Relaxed structures from a DFT study of hexafluoroacetylacetone (enol) adsorbed on hydroxylated monoclinic HfO2(-111), with 2.3 terminal OH and 2.3 bridging OH per nm²

They can include metastable forms and reference structures, such as a clean host or a free molecule. Learned potentials proposed many of the starting structures, and made any amorphous part.

The free adsorbate (C5F6H2O2), relaxed in r2SCAN+rVV10:
15
C5F6H2O2
O 1.842 0.906 -0.369
C 0.646 1.119 -0.154
C -0.327 0.098 0.067
C 0.103 -1.195 0.03
O 1.339 -1.556 -0.189
C -0.823 -2.378 0.242
F -2.078 -1.979 0.472
F -0.416 -3.107 1.288
F -0.825 -3.168 -0.838
C 0.144 2.577 -0.128
F -0.506 2.823 1.023
F 1.137 3.444 -0.248
F -0.725 2.775 -1.136
H -1.362 0.334 0.254
H 1.851 -0.693 -0.315
